Relaxed structures: SrAgO2

One point defect at a time was put into SrAgO2: O vacancy; Sr vacancy; H interstitial. The perfect cell has 32 atoms. Its lattice was held, and the atoms relaxed.

SrAgO2 (P4/mmm), relaxed in r2SCAN+D3(BJ)-ATM:
{"group": "P4/mmm", "cell": {"a": 4.19, "c": 3.339}, "sites": [["Ag", "1c", 0.5, 0.5, 0], ["O", "2f", 0, 0.5, 0], ["Sr", "1b", 0, 0, 0.5]]}

A neutral O vacancy in SrAgO2 (P4/mmm), 32-atom cell, relaxed in r2SCAN:
{"group": "Immm", "cell": {"a": 8.397, "b": 8.397, "c": 13.439}, "sites": [["Ag", "4e", 0.2476, 0, 0], ["Ag", "4f", 0.2304, 0.5, 0], ["Ag", "8m", 0.2477, 0.5, 0.2451], ["O", "2a", 0, 0, 0], ["O", "2b", 0, 0.5, 0.5], ["O", "2c", 0, 0, 0.5], ["O", "4i", 0, 0, 0.2505], ["O", "4j", 0, 0.5, 0.2373], ["O", "8k", 0.25, 0.25, 0.25], ["O", "8n", 0.2365, 0.2523, 0], ["Sr", "8l", 0, 0.2358, 0.1301], ["Sr", "8l", 0, 0.2437, 0.3773]]}

A neutral O vacancy in SrAgO2 (P4/mmm), 32-atom cell, relaxed in PBEsol:
{"group": "Immm", "cell": {"a": 8.335, "b": 8.335, "c": 13.36}, "sites": [["Ag", "4e", 0.2478, 0.5, 0.5], ["Ag", "4f", 0.2313, 0, 0.5], ["Ag", "8m", 0.2477, 0, 0.255], ["O", "2a", 0, 0, 0], ["O", "2b", 0, 0.5, 0.5], ["O", "2d", 0, 0.5, 0], ["O", "4i", 0, 0, 0.263], ["O", "4j", 0, 0.5, 0.2495], ["O", "8k", 0.25, 0.25, 0.25], ["O", "8n", 0.2373, 0.2472, 0.5], ["Sr", "8l", 0, 0.256, 0.1229], ["Sr", "8l", 0, 0.264, 0.37]]}

A neutral O vacancy in SrAgO2 (P4/mmm), 32-atom cell, relaxed in r2SCAN+D3(BJ)-ATM:
{"group": "Immm", "cell": {"a": 8.38, "b": 8.38, "c": 13.357}, "sites": [["Ag", "4e", 0.2476, 0, 0], ["Ag", "4f", 0.23, 0.5, 0], ["Ag", "8m", 0.2477, 0.5, 0.2452], ["O", "2a", 0, 0, 0], ["O", "2b", 0, 0.5, 0.5], ["O", "2c", 0, 0, 0.5], ["O", "4i", 0, 0, 0.2504], ["O", "4j", 0, 0.5, 0.2376], ["O", "8k", 0.25, 0.25, 0.25], ["O", "8n", 0.2367, 0.2523, 0], ["Sr", "8l", 0, 0.2361, 0.13], ["Sr", "8l", 0, 0.2438, 0.3773]]}

A neutral Sr vacancy in SrAgO2 (P4/mmm), 32-atom cell, relaxed in r2SCAN:
{"group": "I4/mmm", "cell": {"a": 8.397, "c": 13.439}, "sites": [["Ag", "16m", 0.2478, 0.2478, 0.1192], ["O", "16n", 0, 0.2476, 0.3784], ["O", "16n", 0, 0.2647, 0.1341], ["Sr", "2b", 0, 0, 0.5], ["Sr", "4c", 0, 0.5, 0], ["Sr", "4d", 0, 0.5, 0.25], ["Sr", "4e", 0, 0, 0.2357]]}

A neutral Sr vacancy in SrAgO2 (P4/mmm), 32-atom cell, relaxed in PBEsol:
{"group": "I4/mmm", "cell": {"a": 8.335, "c": 13.36}, "sites": [["Ag", "16m", 0.2473, 0.2473, 0.1167], ["O", "16n", 0, 0.247, 0.3778], ["O", "16n", 0, 0.2656, 0.134], ["Sr", "2b", 0, 0, 0.5], ["Sr", "4c", 0, 0.5, 0], ["Sr", "4d", 0, 0.5, 0.25], ["Sr", "4e", 0, 0, 0.2365]]}

A neutral Sr vacancy in SrAgO2 (P4/mmm), 32-atom cell, relaxed in r2SCAN+D3(BJ)-ATM:
{"group": "I4/mmm", "cell": {"a": 8.38, "c": 13.357}, "sites": [["Ag", "16m", 0.2478, 0.2478, 0.119], ["O", "16n", 0, 0.2475, 0.3781], ["O", "16n", 0, 0.2646, 0.1336], ["Sr", "2b", 0, 0, 0.5], ["Sr", "4c", 0, 0.5, 0], ["Sr", "4d", 0, 0.5, 0.25], ["Sr", "4e", 0, 0, 0.2355]]}

A neutral H interstitial in SrAgO2 (P4/mmm), 32-atom cell, relaxed in r2SCAN:
33
Lattice="0 8.3971 0 -8.3971 0 0 4.1986 4.1986 6.7193" pbc="T T T"
Ag -6.308 6.361 0.062
Ag -2.09 6.361 0.062
O 0 6.361 0.385
Sr 0 4.044 1.632
Sr 0 8.679 1.632
Sr -4.199 4.241 1.663
Sr -4.199 8.482 1.663
H 0 6.361 2.053
O 0 6.361 3.059
O -6.302 4.251 3.349
O -2.095 4.251 3.349
Ag -6.265 6.361 3.345
Ag -2.132 6.361 3.345
O -6.302 8.471 3.349
O -2.095 8.471 3.349
O -4.199 2.163 3.409
Ag -2.107 2.163 3.399
O 0 2.163 3.366
Ag 2.107 2.163 3.399
O -4.199 6.361 3.394
Sr 0 4.19 5.039
Sr -4.199 4.273 5.021
Sr -4.199 8.45 5.021
Sr 0 8.533 5.039
Ag -2.087 6.361 6.614
O 0 6.361 6.586
Ag 2.087 6.361 6.614
O -2.102 4.265 6.699
O 2.103 4.265 6.699
O -4.199 6.361 6.666
O -2.102 8.458 6.699
O 2.103 8.458 6.699
O 0 10.56 6.682

A neutral H interstitial in SrAgO2 (P4/mmm), 32-atom cell, relaxed in PBEsol:
33
Lattice="0 8.3346 0 -8.3346 0 0 4.1673 4.1673 6.6799" pbc="T T T"
Ag -6.262 6.314 0.059
Ag -2.072 6.314 0.059
O 0 6.314 0.439
Sr 0 4.004 1.632
Sr 0 8.625 1.632
Sr -4.167 4.209 1.654
Sr -4.167 8.419 1.654
H 0 6.314 1.96
O 0 6.314 3.012
O -6.256 4.224 3.33
O -2.079 4.224 3.33
Ag -6.229 6.314 3.32
Ag -2.106 6.314 3.32
O -6.256 8.405 3.33
O -2.079 8.405 3.33
O -4.167 2.147 3.404
Ag -2.093 2.147 3.396
O 0 2.147 3.357
Ag 2.093 2.147 3.396
O -4.167 6.314 3.375
Sr 0 4.161 5.012
Sr -4.167 4.257 4.988
Sr -4.167 8.372 4.988
Sr 0 8.467 5.012
O -4.167 6.314 6.624
Ag -2.071 6.314 6.57
O 0 6.314 6.561
Ag 2.071 6.314 6.57
O 0 10.481 6.639
O -2.089 4.233 6.659
O 2.089 4.233 6.659
O -2.089 8.395 6.659
O 2.089 8.395 6.659

A neutral H interstitial in SrAgO2 (P4/mmm), 32-atom cell, relaxed in r2SCAN+D3(BJ)-ATM:
33
Lattice="0 8.3798 0 -8.3798 0 0 4.1899 4.1899 6.6784" pbc="T T T"
Ag -6.293 6.348 0.059
Ag -2.086 6.348 0.059
O 0 6.348 0.374
Sr 0 4.036 1.624
Sr 0 8.661 1.624
Sr -4.19 4.233 1.654
Sr -4.19 8.464 1.654
H 0 6.348 2.036
O 0 6.348 3.042
O 0 2.158 3.347
O -2.089 4.243 3.329
O 2.089 4.243 3.329
Ag -6.253 6.348 3.328
Ag -2.127 6.348 3.328
O -2.089 8.454 3.329
O 2.089 8.454 3.329
O -4.19 2.158 3.388
Ag -2.103 2.158 3.38
Ag 2.103 2.158 3.38
O -4.19 6.348 3.372
Sr 0 4.185 5.007
Sr -4.19 4.26 4.993
Sr -4.19 8.436 4.993
Sr 0 8.512 5.007
O 0 6.348 6.546
O -4.19 6.348 6.624
Ag -2.083 6.348 6.573
Ag 2.083 6.348 6.573
O 0 10.538 6.643
O -2.098 4.256 6.659
O 2.098 4.256 6.659
O -2.098 8.441 6.659
O 2.098 8.441 6.659
